Relaxed structures: Fm-3m Pt(100) on P4/nmm BiOI(001)

2 cells of Pt(100) on 1 of BiOI(001), with [010] along [100]; the film is strained by +1.5% and +1.5% in the plane and −2.5% along its normal. The learned potential PET-MAD placed the film on the substrate, for up to three pairs of terminations. DFT then relaxed up to 6 Å on each side of the interface, with the rest of the substrate held and the rest of the film rigid, and the same atoms of each slab alone.

The interface (Bi4I4O4Pt12), relaxed in r2SCAN+rVV10:
24
Lattice="3.9947 0 0 0 3.9947 0 0 0 40.32" pbc="T T F"
I 1.996 0.003 6.52
Bi 3.992 1.995 8.378
O 0 0 9.595
O 1.997 1.996 9.595
Bi 1.997 0 10.815
I 0 1.997 12.658
I 1.997 0 15.76
Bi 0 1.997 17.603
O 0.002 0.001 18.834
O 1.998 1.997 18.834
Bi 1.998 3.993 20.05
I 0.006 2.001 21.94
Pt 1.048 0.978 24.256
Pt 2.979 3.042 24.256
Pt 3.003 1.002 26.173
Pt 1.024 3.018 26.173
Pt 1.014 1.013 28.056
Pt 3.014 3.007 28.056
Pt 3.013 1.011 29.942
Pt 1.015 3.009 29.942
Pt 1.017 1.011 31.854
Pt 3.014 3.008 31.854
Pt 3.014 1.012 33.718
Pt 1.017 3.009 33.718

The strained slab of Fm-3m Pt(100) alone (Pt12), relaxed in r2SCAN+rVV10:
12
Lattice="3.9947 0 0 0 3.9947 0 0 0 23.04" pbc="T T F"
Pt 1.021 1.015 6.846
Pt 3.019 3.012 6.847
Pt 3.018 1.015 8.688
Pt 1.021 3.012 8.688
Pt 1.021 1.015 10.573
Pt 3.018 3.012 10.573
Pt 3.018 1.015 12.475
Pt 1.021 3.012 12.475
Pt 1.022 1.014 14.387
Pt 3.02 3.012 14.387
Pt 3.02 1.015 16.251
Pt 1.022 3.013 16.251
